Relaxed structures: P4/mbm Mo3B2(110) on P-3m1 HfS2(0001)

4 cells of Mo3B2(110) on 9 of HfS2(0001), with [001] along [1-100]; the film is strained by +0.0% and −3.9% in the plane and +1.7% along its normal. The learned potential PET-MAD placed the film on the substrate, for up to three pairs of terminations. DFT then relaxed up to 6 Å on each side of the interface, with the rest of the substrate held and the rest of the film rigid, and the same atoms of each slab alone.

The strained slab of P4/mbm Mo3B2(110) alone (48 B and 72 Mo atoms), relaxed in r2SCAN+rVV10:
120
Lattice="0 6.287 0 -16.3342 -3.1435 0 0 0 25.6" pbc="T T F"
Mo -10.425 0.603 6.875
Mo -2.258 0.603 6.875
Mo -10.425 3.746 6.875
Mo -2.258 3.746 6.875
Mo -12.496 -0.97 7.187
Mo -8.353 -0.969 7.187
Mo -12.496 2.174 7.187
Mo -8.354 2.175 7.187
Mo -4.329 2.174 7.187
Mo -0.186 2.175 7.188
Mo -4.329 5.318 7.187
Mo -0.186 5.319 7.187
Mo -14.508 -2.541 8.031
Mo -14.508 0.603 8.031
Mo -6.341 0.603 8.031
Mo -6.341 3.746 8.031
B -10.425 -0.969 8.475
B -10.425 2.174 8.476
B -2.258 2.174 8.476
B -2.258 5.318 8.475
B -15.43 -0.968 9.4
B -13.587 -0.97 9.4
B -7.263 -0.968 9.4
B -5.42 -0.97 9.4
Mo -11.867 0.603 9.386
Mo -8.983 0.602 9.386
Mo -3.7 0.603 9.386
Mo -0.816 0.602 9.386
B -15.429 2.175 9.4
B -13.587 2.174 9.4
B -7.262 2.175 9.4
B -5.42 2.174 9.4
Mo -11.867 3.747 9.386
Mo -8.983 3.746 9.386
Mo -3.7 3.747 9.386
Mo -0.816 3.746 9.386
B -10.425 -0.969 10.355
B -10.425 2.175 10.355
B -2.258 2.175 10.355
B -2.258 5.318 10.355
Mo -14.508 -2.541 10.905
Mo -14.508 0.603 10.905
Mo -6.341 0.603 10.905
Mo -6.341 3.746 10.905
Mo -12.467 -0.969 11.563
Mo -8.382 -0.969 11.562
Mo -12.467 2.175 11.563
Mo -8.382 2.174 11.562
Mo -4.3 2.175 11.562
Mo -0.215 2.174 11.562
Mo -4.3 5.318 11.562
Mo -0.215 5.318 11.562
Mo -10.425 0.603 12.224
Mo -2.258 0.603 12.224
Mo -10.425 3.747 12.224
Mo -2.258 3.747 12.224
B -14.508 -0.969 12.739
B -6.341 -0.969 12.739
B -14.508 2.174 12.739
B -6.341 2.174 12.739
Mo -15.919 -2.543 13.716
B -11.345 -0.969 13.715
B -9.505 -0.969 13.715
Mo -15.919 0.6 13.716
Mo -13.099 0.605 13.715
Mo -7.752 0.6 13.716
Mo -4.932 0.605 13.715
B -11.345 2.175 13.715
B -9.505 2.175 13.715
B -3.178 2.175 13.715
B -1.338 2.175 13.715
Mo -13.099 3.748 13.715
Mo -7.752 3.744 13.716
Mo -4.932 3.748 13.715
B -3.178 5.318 13.715
B -1.338 5.318 13.715
B -14.509 -0.969 14.676
B -6.342 -0.969 14.676
B -14.509 2.175 14.676
B -6.342 2.175 14.676
Mo -10.425 0.602 15.221
Mo -2.258 0.602 15.221
Mo -10.425 3.745 15.221
Mo -2.258 3.745 15.221
Mo -12.461 -0.971 15.867
Mo -8.389 -0.97 15.866
Mo -12.461 2.173 15.867
Mo -8.389 2.173 15.866
Mo -4.294 2.173 15.867
Mo -0.222 2.173 15.866
Mo -4.294 5.316 15.867
Mo -0.222 5.317 15.866
Mo -14.509 -2.542 16.54
Mo -14.509 0.601 16.54
Mo -6.342 0.601 16.54
Mo -6.342 3.744 16.54
B -10.426 -0.974 17.006
B -10.426 2.17 17.006
B -2.259 2.17 17.006
B -2.259 5.313 17.006
B -15.387 -0.971 17.917
B -13.633 -0.968 17.922
B -7.22 -0.971 17.917
B -5.466 -0.968 17.922
B -15.387 2.172 17.917
B -13.633 2.176 17.922
B -7.22 2.172 17.917
B -5.466 2.176 17.922
Mo -11.861 0.598 18.018
Mo -8.995 0.596 18.017
Mo -3.693 0.598 18.018
Mo -0.828 0.596 18.017
Mo -11.861 3.742 18.018
Mo -8.995 3.74 18.017
Mo -3.693 3.742 18.018
Mo -0.828 3.74 18.017
B -10.427 -0.974 18.733
B -10.427 2.17 18.733
B -2.26 2.17 18.733
B -2.26 5.313 18.733

The interface (48 B, 36 Hf, 72 Mo and 72 S atoms), relaxed in r2SCAN+rVV10:
228
Lattice="0 6.287 0 -16.3342 -3.1435 0 0 0 48" pbc="T T F"
S -14.521 -2.104 7.179
S -12.706 1.04 7.179
S -9.076 1.04 7.179
S -5.446 1.04 7.179
S -1.817 1.04 7.179
S -10.891 4.183 7.179
S -7.261 4.183 7.179
S -3.632 4.183 7.179
S -0.002 4.183 7.179
Hf -14.525 -0.014 8.615
Hf -10.895 -0.014 8.615
Hf -7.265 -0.014 8.615
Hf -3.635 -0.014 8.615
Hf -12.71 3.13 8.615
Hf -9.08 3.13 8.615
Hf -5.45 3.13 8.615
Hf -1.82 3.13 8.615
Hf -0.005 6.273 8.615
S -12.708 -1.055 10.05
S -9.078 -1.055 10.05
S -14.523 2.088 10.05
S -10.893 2.088 10.05
S -7.263 2.088 10.05
S -3.633 2.088 10.05
S -0.003 2.088 10.05
S -5.448 5.232 10.05
S -1.818 5.232 10.05
S -14.519 -2.096 13.061
S -10.889 -2.096 13.061
S -12.704 1.048 13.061
S -9.075 1.048 13.061
S -5.445 1.048 13.061
S -1.815 1.048 13.061
S -7.26 4.191 13.061
S -3.63 4.191 13.061
S 0 4.191 13.061
Hf -14.519 0 14.496
Hf -10.889 0 14.496
Hf -7.26 0 14.496
Hf -3.63 0 14.496
Hf 0 0 14.496
Hf -12.704 3.143 14.496
Hf -9.075 3.143 14.496
Hf -5.445 3.143 14.496
Hf -1.815 3.144 14.496
S -12.704 -1.048 15.932
S -9.075 -1.048 15.932
S -5.445 -1.048 15.932
S -14.519 2.096 15.932
S -10.889 2.096 15.932
S -7.26 2.096 15.932
S -3.63 2.096 15.932
S 0 2.096 15.932
S -1.815 5.239 15.932
S -14.519 -2.096 18.946
S -10.889 -2.096 18.946
S -12.704 1.048 18.946
S -9.075 1.048 18.946
S -5.445 1.048 18.946
S -1.815 1.048 18.946
S -7.26 4.191 18.946
S -3.63 4.191 18.946
S 0 4.191 18.946
Hf -14.519 0 20.382
Hf -10.889 0 20.382
Hf -7.26 0 20.382
Hf -3.63 0 20.382
Hf 0 0 20.382
Hf -12.704 3.143 20.382
Hf -9.075 3.143 20.382
Hf -5.445 3.143 20.382
Hf -1.815 3.144 20.382
S -12.704 -1.048 21.817
S -9.075 -1.048 21.817
S -5.445 -1.048 21.817
S -14.519 2.096 21.817
S -10.889 2.096 21.817
S -7.26 2.096 21.817
S -3.63 2.096 21.817
S 0 2.096 21.817
S -1.815 5.239 21.817
S -5.463 1.063 24.595
S -7.3 4.287 24.592
S -10.905 -1.942 24.706
S -12.637 1.052 24.729
S -9.129 1.165 24.657
S -3.467 4.049 24.886
S -14.684 -2.227 24.965
S -1.692 1.077 25.23
S -0.135 4.245 25.258
Hf -3.737 -0.06 25.978
Hf -14.444 -0.041 26.036
Hf -7.355 0.088 26.036
Hf -12.593 3.165 26.027
Hf -5.579 3.167 25.959
Hf -9.075 3.271 26.086
Hf -10.729 0.111 26.268
Hf -1.88 3.075 26.789
Hf -0.034 6.259 26.872
S -5.518 -1.057 27.474
S -12.624 -1.06 27.611
S -7.323 2.156 27.552
S -8.934 -1.005 27.717
S -14.211 2 27.737
S -4.055 1.981 27.712
S -10.808 2.262 27.674
S -16.023 -0.849 27.904
S -2.22 5.348 27.928
B -5.096 2.061 29.342
B -5.155 5.222 29.315
B -13.294 -1.066 29.366
B -13.28 2.062 29.376
Mo -1.044 0.511 29.741
Mo -1.038 3.671 29.717
Mo -9.222 0.452 29.784
Mo -9.21 3.661 29.76
Mo -7.137 2.078 30.046
Mo -15.329 2.097 30.122
Mo -11.271 2.089 30.11
Mo -3.066 2.095 30.116
Mo -11.284 -1.062 30.215
Mo -7.157 -1.069 30.201
Mo -15.295 -1.043 30.192
Mo -3.134 5.245 30.188
Mo -13.295 0.515 31.03
Mo -5.128 0.512 30.997
Mo -13.297 3.649 31.024
Mo -5.135 3.652 30.985
B -9.218 -1.075 31.433
B -9.207 2.075 31.415
B -1.043 2.097 31.402
B -1.042 5.237 31.405
Mo -15.949 -2.634 32.343
Mo -7.775 0.52 32.338
Mo -10.651 3.638 32.347
Mo -7.777 3.634 32.335
Mo -2.481 3.656 32.331
B -14.236 -1.062 32.431
B -12.356 -1.067 32.428
B -6.072 -1.065 32.407
Mo -15.943 0.521 32.353
Mo -10.649 0.513 32.357
Mo -2.488 0.528 32.35
B -14.239 2.084 32.42
B -12.357 2.079 32.419
B -6.067 2.081 32.396
B -4.195 2.086 32.4
B -4.193 5.225 32.413
B -9.209 -1.066 33.338
B -9.211 2.078 33.334
B -1.044 2.09 33.334
B -1.053 5.232 33.331
Mo -13.297 0.513 33.873
Mo -5.132 0.514 33.861
Mo -13.301 3.647 33.872
Mo -5.127 3.647 33.852
Mo -7.178 -1.066 34.542
Mo -7.177 2.08 34.545
Mo -3.082 2.082 34.546
Mo -3.084 5.226 34.545
Mo -15.347 -1.06 34.55
Mo -11.245 -1.066 34.551
Mo -15.35 2.079 34.552
Mo -11.246 2.082 34.55
Mo -9.214 0.509 35.21
Mo -1.047 0.509 35.21
Mo -9.214 3.653 35.21
Mo -1.047 3.653 35.21
B -13.298 -1.063 35.725
B -13.298 2.08 35.725
B -5.13 2.08 35.725
B -5.13 5.224 35.725
Mo -14.709 -2.634 36.674
B -10.131 -1.063 36.697
B -8.297 -1.063 36.697
Mo -14.709 0.51 36.674
Mo -11.887 0.509 36.674
Mo -6.542 0.51 36.674
Mo -3.72 0.509 36.674
B -10.131 2.08 36.697
B -8.297 2.081 36.697
B -1.964 2.08 36.697
B -0.13 2.081 36.697
Mo -11.887 3.652 36.674
Mo -6.542 3.653 36.674
Mo -3.72 3.652 36.674
B -1.964 5.224 36.697
B -0.13 5.224 36.697
B -13.297 -1.063 37.661
B -13.297 2.08 37.661
B -5.13 2.08 37.661
B -5.13 5.224 37.661
Mo -9.215 0.508 38.172
Mo -1.048 0.508 38.172
Mo -9.215 3.652 38.172
Mo -1.048 3.652 38.172
Mo -15.363 -1.063 38.855
Mo -11.232 -1.064 38.857
Mo -7.196 -1.063 38.855
Mo -15.363 2.08 38.855
Mo -11.232 2.08 38.857
Mo -7.196 2.08 38.855
Mo -3.065 2.08 38.857
Mo -3.065 5.223 38.857
Mo -13.298 0.508 39.506
Mo -5.131 0.508 39.506
Mo -13.298 3.651 39.506
Mo -5.131 3.651 39.506
B -9.217 -1.068 40.128
B -9.217 2.076 40.128
B -1.05 2.076 40.128
B -1.05 5.219 40.128
Mo -15.892 -2.638 40.854
B -14.204 -1.065 40.904
B -12.396 -1.063 40.908
B -6.037 -1.065 40.904
Mo -15.892 0.506 40.854
Mo -10.709 0.504 40.859
Mo -7.725 0.506 40.854
Mo -2.542 0.504 40.859
B -14.204 2.079 40.904
B -12.396 2.08 40.908
B -6.037 2.079 40.904
B -4.229 2.08 40.908
Mo -10.709 3.647 40.859
Mo -7.725 3.649 40.854
Mo -2.542 3.647 40.859
B -4.229 5.224 40.908

The strained slab of P4/mbm Mo3B2(110) alone (48 B and 72 Mo atoms), relaxed in r2SCAN+rVV10:
120
Lattice="0 6.287 0 -16.3342 -3.1435 0 0 0 25.6" pbc="T T F"
B -13.318 -1.038 7.01
B -13.318 2.106 7.01
B -5.151 2.106 7.01
B -5.151 5.249 7.01
Mo -9.234 0.534 7.473
Mo -1.067 0.534 7.473
Mo -9.234 3.678 7.473
Mo -1.067 3.678 7.473
Mo -15.346 -1.038 7.743
Mo -11.289 -1.037 7.744
Mo -7.179 -1.038 7.743
Mo -15.346 2.106 7.743
Mo -11.289 2.106 7.744
Mo -7.179 2.106 7.743
Mo -3.122 2.106 7.744
Mo -3.122 5.25 7.744
Mo -13.318 0.534 8.629
Mo -5.151 0.534 8.629
Mo -13.318 3.678 8.629
Mo -5.151 3.678 8.629
B -9.234 -1.038 9.089
B -9.234 2.106 9.089
B -1.067 2.106 9.089
B -1.067 5.249 9.089
Mo -15.958 -2.61 9.992
B -14.253 -1.038 10.033
B -12.382 -1.038 10.033
B -6.086 -1.038 10.033
Mo -15.958 0.533 9.992
Mo -10.677 0.535 9.992
Mo -7.791 0.533 9.992
Mo -2.51 0.535 9.992
B -14.253 2.106 10.033
B -12.382 2.106 10.033
B -6.086 2.106 10.033
B -4.215 2.106 10.033
Mo -10.677 3.679 9.992
Mo -7.791 3.677 9.992
Mo -2.51 3.679 9.992
B -4.215 5.249 10.033
B -9.234 -1.038 10.961
B -9.234 2.106 10.961
B -1.067 2.106 10.961
B -1.067 5.249 10.961
Mo -13.317 0.534 11.494
Mo -5.15 0.534 11.494
Mo -13.317 3.678 11.494
Mo -5.15 3.678 11.494
Mo -15.363 -1.037 12.187
Mo -11.272 -1.038 12.188
Mo -7.196 -1.037 12.187
Mo -15.363 2.106 12.187
Mo -11.272 2.106 12.188
Mo -7.196 2.106 12.187
Mo -3.105 2.106 12.188
Mo -3.105 5.249 12.188
Mo -9.234 0.534 12.846
Mo -1.067 0.534 12.846
Mo -9.234 3.678 12.846
Mo -1.067 3.678 12.846
B -13.318 -1.038 13.361
B -13.318 2.106 13.361
B -5.151 2.106 13.361
B -5.151 5.249 13.361
Mo -14.729 -2.609 14.31
B -10.151 -1.038 14.333
B -8.317 -1.038 14.332
Mo -14.729 0.535 14.31
Mo -11.908 0.534 14.31
Mo -6.562 0.535 14.31
Mo -3.74 0.534 14.31
B -10.151 2.106 14.333
B -8.317 2.106 14.332
B -1.984 2.106 14.333
B -0.15 2.106 14.332
Mo -11.908 3.678 14.31
Mo -6.562 3.679 14.31
Mo -3.74 3.678 14.31
B -1.984 5.249 14.333
B -0.15 5.249 14.332
B -13.317 -1.038 15.297
B -13.317 2.106 15.297
B -5.15 2.106 15.297
B -5.15 5.249 15.297
Mo -9.235 0.533 15.808
Mo -1.068 0.533 15.808
Mo -9.235 3.677 15.808
Mo -1.068 3.677 15.808
Mo -15.383 -1.038 16.491
Mo -11.252 -1.039 16.493
Mo -7.216 -1.038 16.491
Mo -15.383 2.105 16.491
Mo -11.252 2.105 16.493
Mo -7.216 2.105 16.491
Mo -3.085 2.105 16.493
Mo -3.085 5.248 16.493
Mo -13.318 0.533 17.141
Mo -5.151 0.533 17.141
Mo -13.318 3.676 17.141
Mo -5.151 3.676 17.141
B -9.237 -1.042 17.763
B -9.237 2.101 17.763
B -1.07 2.101 17.763
B -1.07 5.245 17.763
Mo -15.912 -2.612 18.49
B -14.224 -1.04 18.54
B -12.416 -1.038 18.544
B -6.057 -1.04 18.54
Mo -15.912 0.531 18.49
Mo -10.729 0.529 18.495
Mo -7.745 0.531 18.49
Mo -2.562 0.529 18.495
B -14.224 2.104 18.54
B -12.416 2.106 18.544
B -6.057 2.104 18.54
B -4.249 2.106 18.544
Mo -10.729 3.673 18.495
Mo -7.745 3.675 18.49
Mo -2.562 3.673 18.495
B -4.249 5.249 18.544

The interface (48 B, 36 Hf, 72 Mo and 72 S atoms), relaxed in r2SCAN+rVV10:
228
Lattice="0 6.287 0 -16.3342 -3.1435 0 0 0 48" pbc="T T F"
S -14.521 -2.104 6.823
S -12.706 1.04 6.823
S -9.076 1.04 6.823
S -5.446 1.04 6.823
S -1.817 1.04 6.823
S -10.891 4.183 6.823
S -7.261 4.183 6.823
S -3.632 4.183 6.823
S -0.002 4.183 6.823
Hf -14.525 -0.014 8.259
Hf -10.895 -0.014 8.259
Hf -7.265 -0.014 8.259
Hf -3.635 -0.014 8.259
Hf -12.71 3.13 8.259
Hf -9.08 3.13 8.259
Hf -5.45 3.13 8.259
Hf -1.82 3.13 8.259
Hf -0.005 6.273 8.259
S -12.708 -1.055 9.693
S -9.078 -1.055 9.693
S -14.523 2.088 9.693
S -10.893 2.088 9.693
S -7.263 2.088 9.693
S -3.633 2.088 9.693
S -0.003 2.088 9.693
S -5.448 5.232 9.693
S -1.818 5.232 9.693
S -14.519 -2.096 12.704
S -10.889 -2.096 12.704
S -12.704 1.048 12.704
S -9.075 1.048 12.704
S -5.445 1.048 12.704
S -1.815 1.048 12.704
S -7.26 4.191 12.704
S -3.63 4.191 12.704
S 0 4.191 12.704
Hf -14.519 0 14.14
Hf -10.889 0 14.14
Hf -7.26 0 14.14
Hf -3.63 0 14.14
Hf 0 0 14.14
Hf -12.704 3.143 14.14
Hf -9.075 3.143 14.14
Hf -5.445 3.143 14.14
Hf -1.815 3.144 14.14
S -12.704 -1.048 15.576
S -9.075 -1.048 15.576
S -5.445 -1.048 15.576
S -14.519 2.096 15.576
S -10.889 2.096 15.576
S -7.26 2.096 15.576
S -3.63 2.096 15.576
S 0 2.096 15.576
S -1.815 5.239 15.576
S -14.519 -2.096 18.59
S -10.889 -2.096 18.59
S -12.704 1.048 18.59
S -9.075 1.048 18.59
S -5.445 1.048 18.59
S -1.815 1.048 18.59
S -7.26 4.191 18.59
S -3.63 4.191 18.59
S 0 4.191 18.59
Hf -14.519 0 20.025
Hf -10.889 0 20.025
Hf -7.26 0 20.025
Hf -3.63 0 20.025
Hf 0 0 20.025
Hf -12.704 3.143 20.025
Hf -9.075 3.143 20.025
Hf -5.445 3.143 20.025
Hf -1.815 3.144 20.025
S -12.704 -1.048 21.461
S -9.075 -1.048 21.461
S -5.445 -1.048 21.461
S -14.519 2.096 21.461
S -10.889 2.096 21.461
S -7.26 2.096 21.461
S -3.63 2.096 21.461
S 0 2.096 21.461
S -1.815 5.239 21.461
S -14.581 -2.133 24.399
S -1.821 1.032 24.443
S -12.701 1.075 24.351
S -9.06 1.115 24.423
S -10.821 4.154 24.399
S -7.247 4.176 24.447
S -0.008 4.26 24.421
S -5.442 1.055 24.458
S -3.629 4.198 24.456
Hf -12.701 3.153 25.748
Hf -14.529 -0.002 25.755
Hf -10.875 -0.003 25.757
Hf -7.308 0.009 25.834
Hf -1.762 3.152 25.829
Hf -3.63 -0.001 25.868
Hf -0.026 0.031 25.939
Hf -5.439 3.142 25.872
Hf -9.042 3.174 25.94
S -12.703 -1.032 27.154
S -16.271 -1 27.301
S -9.134 -1.002 27.305
S -5.574 -1.03 27.316
S -14.498 2.083 27.328
S -10.903 2.082 27.328
S -3.49 2.11 27.314
S -7.172 2.087 27.424
S -1.895 5.229 27.421
B -12.693 0.521 29.383
B -4.53 0.525 29.365
B -12.692 3.679 29.375
B -4.523 3.669 29.363
Mo -5.909 -1.047 29.946
Mo -14.14 2.099 29.911
Mo -11.248 2.094 29.912
Mo -6.036 2.097 29.937
Mo -3.144 2.092 29.947
Mo -3.016 5.236 29.935
Mo -14.129 -1.045 30.044
Mo -11.255 -1.049 30.045
B -15.896 -2.612 30.13
B -15.896 0.517 30.127
B -9.489 0.518 30.127
B -7.731 0.518 30.131
B -1.323 0.532 30.128
B -9.49 3.676 30.131
B -7.73 3.674 30.128
B -1.321 3.663 30.13
B -12.693 0.55 31.108
B -4.523 0.52 31.091
B -12.693 3.639 31.103
B -4.529 3.665 31.09
Mo -8.59 -1.046 31.531
Mo -8.623 2.097 31.529
Mo -0.462 2.098 31.529
Mo -0.429 5.24 31.527
Mo -14.738 -2.624 32.193
Mo -14.738 0.531 32.191
Mo -10.648 0.53 32.192
Mo -6.565 0.533 32.18
Mo -2.485 0.513 32.184
Mo -10.648 3.662 32.193
Mo -6.566 3.658 32.184
Mo -2.488 3.676 32.18
Mo -12.693 -1.05 32.886
Mo -12.693 2.095 32.906
Mo -4.524 2.094 32.893
Mo -4.528 5.238 32.894
B -8.606 0.525 33.386
B -0.446 0.524 33.387
B -8.606 3.667 33.387
B -0.445 3.668 33.385
B -13.61 -2.614 34.362
Mo -15.346 -1.048 34.351
Mo -10.04 -1.047 34.351
Mo -7.176 -1.049 34.358
B -13.611 0.52 34.361
B -11.776 0.518 34.361
B -5.443 0.525 34.358
B -3.609 0.522 34.359
Mo -15.346 2.095 34.36
Mo -10.04 2.096 34.361
Mo -7.178 2.094 34.35
Mo -1.876 2.096 34.358
B -11.775 3.671 34.362
B -5.443 3.667 34.359
B -3.608 3.667 34.358
Mo -1.874 5.239 34.35
B -8.609 0.524 35.34
B -0.442 0.524 35.34
B -8.609 3.668 35.34
B -0.442 3.668 35.34
Mo -12.693 -1.048 35.855
Mo -12.693 2.096 35.855
Mo -4.526 2.096 35.855
Mo -4.526 5.239 35.855
Mo -14.738 -2.619 36.51
Mo -14.738 0.525 36.51
Mo -10.648 0.523 36.51
Mo -6.571 0.525 36.51
Mo -2.481 0.523 36.51
Mo -10.648 3.666 36.51
Mo -6.571 3.668 36.51
Mo -2.481 3.666 36.51
Mo -8.61 -1.048 37.146
Mo -8.61 2.095 37.146
Mo -0.443 2.095 37.146
Mo -0.443 5.239 37.146
B -12.694 0.523 37.71
B -4.527 0.523 37.71
B -12.694 3.666 37.71
B -4.527 3.666 37.71
B -15.867 -2.62 38.661
Mo -14.135 -1.048 38.667
Mo -11.253 -1.049 38.666
Mo -5.968 -1.048 38.667
B -15.867 0.524 38.661
B -9.517 0.523 38.66
B -7.7 0.524 38.661
B -1.35 0.523 38.66
Mo -14.135 2.096 38.667
Mo -11.253 2.095 38.666
Mo -5.968 2.096 38.667
Mo -3.086 2.095 38.666
B -9.517 3.667 38.66
B -7.7 3.667 38.661
B -1.35 3.667 38.66
Mo -3.086 5.239 38.666
B -12.693 0.522 39.602
B -4.526 0.522 39.602
B -12.693 3.665 39.602
B -4.526 3.665 39.602
Mo -8.61 -1.049 40.043
Mo -8.61 2.095 40.043
Mo -0.442 2.095 40.043
Mo -0.442 5.238 40.043
Mo -14.748 -2.622 40.823
Mo -14.748 0.521 40.823
Mo -10.635 0.522 40.821
Mo -6.581 0.522 40.823
Mo -2.468 0.522 40.821
Mo -10.635 3.665 40.821
Mo -6.581 3.665 40.823
Mo -2.468 3.665 40.821
Mo -12.697 -1.05 41.211
Mo -12.697 2.094 41.211
Mo -4.53 2.094 41.211
Mo -4.53 5.237 41.211

The strained slab of P4/mbm Mo3B2(110) alone (48 B and 72 Mo atoms), relaxed in r2SCAN+rVV10:
120
Lattice="0 6.287 0 -16.3342 -3.1435 0 0 0 25.6" pbc="T T F"
B -12.692 0.534 6.859
B -4.524 0.533 6.859
B -12.692 3.677 6.859
B -4.524 3.677 6.859
B -15.898 -2.611 7.626
Mo -14.122 -1.035 7.565
Mo -11.261 -1.042 7.564
Mo -5.955 -1.035 7.565
B -15.898 0.533 7.626
B -9.486 0.534 7.626
B -7.731 0.533 7.626
B -1.319 0.534 7.626
Mo -14.122 2.108 7.565
Mo -11.261 2.102 7.564
Mo -5.955 2.108 7.565
Mo -3.094 2.102 7.564
B -9.486 3.678 7.626
B -7.731 3.676 7.626
B -1.319 3.678 7.626
Mo -3.094 5.245 7.564
B -12.691 0.533 8.595
B -4.524 0.533 8.596
B -12.691 3.677 8.595
B -4.524 3.677 8.595
Mo -8.608 -1.038 9.069
Mo -8.608 2.105 9.069
Mo -0.441 2.105 9.069
Mo -0.441 5.249 9.069
Mo -14.742 -2.61 9.712
Mo -14.742 0.534 9.712
Mo -10.642 0.533 9.712
Mo -6.575 0.534 9.712
Mo -2.475 0.533 9.712
Mo -10.642 3.676 9.712
Mo -6.575 3.678 9.712
Mo -2.475 3.676 9.712
Mo -12.692 -1.038 10.381
Mo -12.692 2.105 10.381
Mo -4.525 2.105 10.381
Mo -4.525 5.249 10.381
B -8.608 0.534 10.914
B -0.441 0.534 10.914
B -8.608 3.677 10.914
B -0.441 3.677 10.914
B -13.604 -2.609 11.872
Mo -15.342 -1.038 11.88
Mo -10.042 -1.038 11.88
Mo -7.175 -1.038 11.88
B -13.604 0.534 11.872
B -11.779 0.533 11.872
B -5.437 0.534 11.872
B -3.612 0.533 11.872
Mo -15.342 2.105 11.88
Mo -10.042 2.106 11.88
Mo -7.175 2.105 11.88
Mo -1.875 2.106 11.88
B -11.779 3.676 11.872
B -5.437 3.678 11.872
B -3.612 3.676 11.872
Mo -1.875 5.249 11.88
B -8.608 0.534 12.86
B -0.441 0.534 12.86
B -8.608 3.677 12.86
B -0.441 3.678 12.86
Mo -12.692 -1.038 13.376
Mo -12.692 2.105 13.376
Mo -4.525 2.105 13.376
Mo -4.525 5.249 13.376
Mo -14.737 -2.609 14.03
Mo -14.737 0.534 14.03
Mo -10.647 0.532 14.03
Mo -6.569 0.534 14.03
Mo -2.48 0.532 14.03
Mo -10.647 3.676 14.03
Mo -6.569 3.678 14.03
Mo -2.48 3.676 14.03
Mo -8.608 -1.038 14.666
Mo -8.608 2.105 14.666
Mo -0.441 2.105 14.666
Mo -0.441 5.249 14.666
B -12.693 0.532 15.231
B -4.526 0.532 15.231
B -12.693 3.676 15.231
B -4.526 3.676 15.231
B -15.866 -2.61 16.181
Mo -14.134 -1.038 16.187
Mo -11.252 -1.039 16.187
Mo -5.967 -1.038 16.187
B -15.866 0.533 16.181
B -9.516 0.533 16.18
B -7.699 0.534 16.181
B -1.349 0.533 16.18
Mo -14.134 2.105 16.187
Mo -11.252 2.105 16.187
Mo -5.967 2.105 16.187
Mo -3.084 2.105 16.187
B -9.516 3.676 16.18
B -7.699 3.677 16.181
B -1.349 3.676 16.18
Mo -3.084 5.248 16.187
B -12.692 0.531 17.122
B -4.524 0.532 17.122
B -12.692 3.675 17.122
B -4.524 3.675 17.122
Mo -8.608 -1.039 17.563
Mo -8.608 2.104 17.563
Mo -0.441 2.104 17.563
Mo -0.441 5.248 17.563
Mo -14.747 -2.612 18.343
Mo -14.747 0.531 18.343
Mo -10.634 0.531 18.341
Mo -6.58 0.531 18.343
Mo -2.467 0.531 18.341
Mo -10.634 3.675 18.341
Mo -6.58 3.675 18.343
Mo -2.467 3.675 18.341
Mo -12.695 -1.04 18.731
Mo -12.695 2.103 18.731
Mo -4.528 2.103 18.731
Mo -4.528 5.247 18.731
